Relaxed structures: BaSr2Ga2Si2

The outermost plane of Ba on both faces of a (010) film of BaSr2Ga2Si2 was replaced by Na, Ca or La. The film has 35 atoms in its cell. They relaxed, at the in-plane lattice that an earlier step gave it.

A (010) film of BaSr2Ga2Si2, about 12 Å thick (on the ordered crystal's own axes), relaxed in PBEsol:
35
Lattice="18.8824 0 0 0 4.1687 0 0 0 22.7093" pbc="T T F"
Ga 1.322 2.084 6.446
Ga 17.56 2.084 6.446
Ba 9.441 2.084 6.517
Sr 5.741 0 6.573
Sr 13.141 0 6.573
Si 2.564 0 6.743
Si 16.318 0 6.743
Ga 8.189 0 8.828
Ga 10.693 0 8.828
Si 6.802 2.084 8.831
Si 12.081 2.084 8.831
Ba 0 0 8.914
Sr 3.483 2.084 8.985
Sr 15.399 2.084 8.985
Si 2.631 0 11.355
Sr 5.995 0 11.355
Sr 12.888 0 11.355
Si 16.251 0 11.355
Ga 1.246 2.084 11.355
Ba 9.441 2.084 11.355
Ga 17.636 2.084 11.355
Sr 3.483 2.084 13.724
Sr 15.399 2.084 13.724
Ba 0 0 13.795
Ga 8.189 0 13.881
Ga 10.693 0 13.881
Si 6.802 2.084 13.878
Si 12.081 2.084 13.878
Si 2.564 0 15.967
Si 16.318 0 15.967
Sr 5.741 0 16.136
Sr 13.141 0 16.136
Ba 9.441 2.084 16.192
Ga 1.322 2.084 16.263
Ga 17.56 2.084 16.263

A (010) film of BaSr2Ga2Si2, about 12 Å thick (on the ordered crystal's own axes), relaxed in r2SCAN:
35
Lattice="18.8824 0 0 0 4.1687 0 0 0 22.7093" pbc="T T F"
Ga 1.323 2.084 6.314
Ga 17.56 2.084 6.314
Sr 5.739 0 6.447
Sr 13.143 0 6.447
Ba 9.441 2.084 6.39
Si 2.547 0 6.627
Si 16.335 0 6.627
Ga 8.19 0 8.766
Ga 10.693 0 8.766
Si 6.805 2.084 8.784
Si 12.077 2.084 8.784
Ba 0 0 8.881
Sr 3.473 2.084 8.926
Sr 15.409 2.084 8.926
Si 2.634 0 11.355
Sr 6.003 0 11.355
Sr 12.879 0 11.355
Si 16.248 0 11.355
Ga 1.246 2.084 11.355
Ba 9.441 2.084 11.355
Ga 17.637 2.084 11.355
Ba 0 0 13.828
Sr 3.473 2.084 13.783
Sr 15.409 2.084 13.783
Ga 8.19 0 13.943
Ga 10.693 0 13.943
Si 6.805 2.084 13.926
Si 12.077 2.084 13.926
Si 2.547 0 16.083
Si 16.335 0 16.083
Sr 5.739 0 16.262
Sr 13.143 0 16.262
Ba 9.441 2.084 16.319
Ga 1.323 2.084 16.396
Ga 17.56 2.084 16.396

A (010) film of BaSr2Ga2Si2, about 12 Å thick (on the ordered crystal's own axes), with Na for the outermost Ba, relaxed in PBEsol:
35
Lattice="18.8824 0 0 0 4.1687 0 0 0 22.8158" pbc="T T F"
Ga 1.329 2.084 6.512
Ga 17.553 2.084 6.512
Sr 5.8 0 6.691
Sr 13.082 0 6.691
Si 2.609 0 6.785
Si 16.274 0 6.785
Na 9.441 2.084 7.041
Ba 0 0 8.924
Si 6.789 2.084 8.93
Si 12.093 2.084 8.93
Ga 8.19 0 8.974
Ga 10.692 0 8.974
Sr 3.466 2.084 9.04
Sr 15.416 2.084 9.04
Si 2.618 0 11.408
Sr 5.946 0 11.408
Sr 12.936 0 11.408
Si 16.264 0 11.408
Ga 1.236 2.084 11.408
Ba 9.441 2.084 11.408
Ga 17.646 2.084 11.408
Ga 8.19 0 13.842
Ga 10.692 0 13.842
Sr 3.466 2.084 13.776
Sr 15.416 2.084 13.776
Ba 0 0 13.892
Si 6.789 2.084 13.886
Si 12.093 2.084 13.886
Na 9.441 2.084 15.775
Si 2.609 0 16.031
Si 16.274 0 16.031
Sr 5.8 0 16.125
Sr 13.082 0 16.125
Ga 1.329 2.084 16.304
Ga 17.553 2.084 16.304

A (010) film of BaSr2Ga2Si2, about 12 Å thick (on the ordered crystal's own axes), with Na for the outermost Ba, relaxed in r2SCAN:
35
Lattice="18.8824 0 0 0 4.1687 0 0 0 22.8158" pbc="T T F"
Ga 1.336 2.084 6.385
Ga 17.546 2.084 6.385
Sr 5.836 0 6.568
Sr 13.046 0 6.568
Si 2.613 0 6.669
Si 16.269 0 6.669
Na 9.441 2.084 6.967
Ba 0 0 8.88
Ga 8.195 0 8.916
Ga 10.688 0 8.916
Si 6.797 2.084 8.87
Si 12.085 2.084 8.87
Sr 3.464 2.084 8.979
Sr 15.418 2.084 8.979
Si 2.625 0 11.408
Sr 5.961 0 11.408
Sr 12.922 0 11.408
Si 16.258 0 11.408
Ga 1.237 2.084 11.408
Ba 9.441 2.084 11.408
Ga 17.645 2.084 11.408
Sr 3.464 2.084 13.837
Sr 15.418 2.084 13.837
Ba 0 0 13.935
Ga 8.195 0 13.899
Ga 10.688 0 13.899
Si 6.797 2.084 13.946
Si 12.085 2.084 13.946
Na 9.441 2.084 15.849
Si 2.613 0 16.147
Si 16.269 0 16.147
Sr 5.836 0 16.248
Sr 13.046 0 16.248
Ga 1.336 2.084 16.431
Ga 17.546 2.084 16.431

A (010) film of BaSr2Ga2Si2, about 12 Å thick (on the ordered crystal's own axes), with Ca for the outermost Ba, relaxed in PBEsol:
35
Lattice="18.8824 0 0 0 4.1687 0 0 0 22.8158" pbc="T T F"
Ga 1.33 2.084 6.501
Ga 17.552 2.084 6.501
Sr 5.811 0 6.608
Sr 13.071 0 6.608
Si 2.599 0 6.781
Si 16.283 0 6.781
Ca 9.441 2.084 7.077
Ba 0 0 8.94
Ga 8.179 0 8.942
Ga 10.704 0 8.942
Si 6.79 2.084 8.884
Si 12.093 2.084 8.884
Sr 3.486 2.084 9.025
Sr 15.396 2.084 9.025
Si 2.634 0 11.408
Sr 5.96 0 11.408
Sr 12.923 0 11.408
Si 16.249 0 11.408
Ga 1.246 2.084 11.408
Ba 9.441 2.084 11.408
Ga 17.637 2.084 11.408
Sr 3.486 2.084 13.791
Sr 15.396 2.084 13.791
Ba 0 0 13.876
Ga 8.179 0 13.874
Ga 10.704 0 13.874
Si 6.79 2.084 13.932
Si 12.093 2.084 13.932
Ca 9.441 2.084 15.738
Si 2.599 0 16.035
Si 16.283 0 16.035
Sr 5.811 0 16.208
Sr 13.071 0 16.208
Ga 1.33 2.084 16.315
Ga 17.552 2.084 16.315

A (010) film of BaSr2Ga2Si2, about 12 Å thick (on the ordered crystal's own axes), with Ca for the outermost Ba, relaxed in r2SCAN:
35
Lattice="18.8824 0 0 0 4.1687 0 0 0 22.8158" pbc="T T F"
Ga 1.333 2.084 6.373
Ga 17.549 2.084 6.373
Sr 5.831 0 6.466
Sr 13.052 0 6.466
Si 2.596 0 6.665
Si 16.287 0 6.665
Ca 9.441 2.084 6.961
Si 6.807 2.084 8.821
Si 12.075 2.084 8.821
Ba 0 0 8.902
Ga 8.188 0 8.896
Ga 10.695 0 8.896
Sr 3.479 2.084 8.959
Sr 15.403 2.084 8.959
Si 2.643 0 11.408
Sr 5.968 0 11.408
Sr 12.914 0 11.408
Si 16.24 0 11.408
Ga 1.249 2.084 11.408
Ba 9.441 2.084 11.408
Ga 17.633 2.084 11.408
Ba 0 0 13.914
Ga 8.188 0 13.919
Ga 10.695 0 13.919
Sr 3.479 2.084 13.857
Sr 15.403 2.084 13.857
Si 6.807 2.084 13.995
Si 12.075 2.084 13.995
Ca 9.441 2.084 15.854
Si 2.596 0 16.151
Si 16.287 0 16.151
Sr 5.831 0 16.35
Sr 13.052 0 16.35
Ga 1.333 2.084 16.443
Ga 17.549 2.084 16.443

A (010) film of BaSr2Ga2Si2, about 12 Å thick (on the ordered crystal's own axes), with La for the outermost Ba, relaxed in PBEsol:
35
Lattice="18.8824 0 0 0 4.1687 0 0 0 22.8158" pbc="T T F"
Ga 1.336 2.084 6.496
Ga 17.546 2.084 6.496
Sr 5.836 0 6.557
Sr 13.046 0 6.557
Si 2.594 0 6.785
Si 16.288 0 6.785
La 9.441 2.084 7
Ga 8.173 0 8.941
Ga 10.709 0 8.941
Si 6.82 2.084 8.856
Si 12.062 2.084 8.856
Ba 0 0 8.955
Sr 3.506 2.084 9.016
Sr 15.376 2.084 9.016
Si 2.639 0 11.408
Sr 5.967 0 11.408
Sr 12.915 0 11.408
Si 16.243 0 11.408
Ga 1.252 2.084 11.408
Ba 9.441 2.084 11.408
Ga 17.631 2.084 11.408
Sr 3.506 2.084 13.8
Sr 15.376 2.084 13.8
Ba 0 0 13.861
Ga 8.173 0 13.875
Ga 10.709 0 13.875
Si 6.82 2.084 13.96
Si 12.062 2.084 13.96
La 9.441 2.084 15.816
Si 2.594 0 16.031
Si 16.288 0 16.031
Sr 5.836 0 16.259
Sr 13.046 0 16.259
Ga 1.336 2.084 16.319
Ga 17.546 2.084 16.319

A (010) film of BaSr2Ga2Si2, about 12 Å thick (on the ordered crystal's own axes), with La for the outermost Ba, relaxed in r2SCAN:
35
Lattice="18.8824 0 0 0 4.1687 0 0 0 22.8158" pbc="T T F"
Sr 5.833 0 6.418
Sr 13.05 0 6.418
Ga 1.337 2.084 6.367
Ga 17.546 2.084 6.367
Si 2.58 0 6.669
Si 16.302 0 6.669
La 9.441 2.084 6.88
Si 6.82 2.084 8.811
Si 12.063 2.084 8.811
Ba 0 0 8.92
Ga 8.171 0 8.878
Ga 10.712 0 8.878
Sr 3.494 2.084 8.954
Sr 15.388 2.084 8.954
Si 2.648 0 11.408
Sr 5.971 0 11.408
Sr 12.911 0 11.408
Si 16.234 0 11.408
Ga 1.255 2.084 11.408
Ba 9.441 2.084 11.408
Ga 17.628 2.084 11.408
Ba 0 0 13.896
Ga 8.171 0 13.938
Ga 10.712 0 13.938
Sr 3.494 2.084 13.862
Sr 15.388 2.084 13.862
Si 6.82 2.084 14.005
Si 12.063 2.084 14.005
La 9.441 2.084 15.936
Si 2.58 0 16.147
Si 16.302 0 16.147
Sr 5.833 0 16.398
Sr 13.05 0 16.398
Ga 1.337 2.084 16.449
Ga 17.546 2.084 16.449
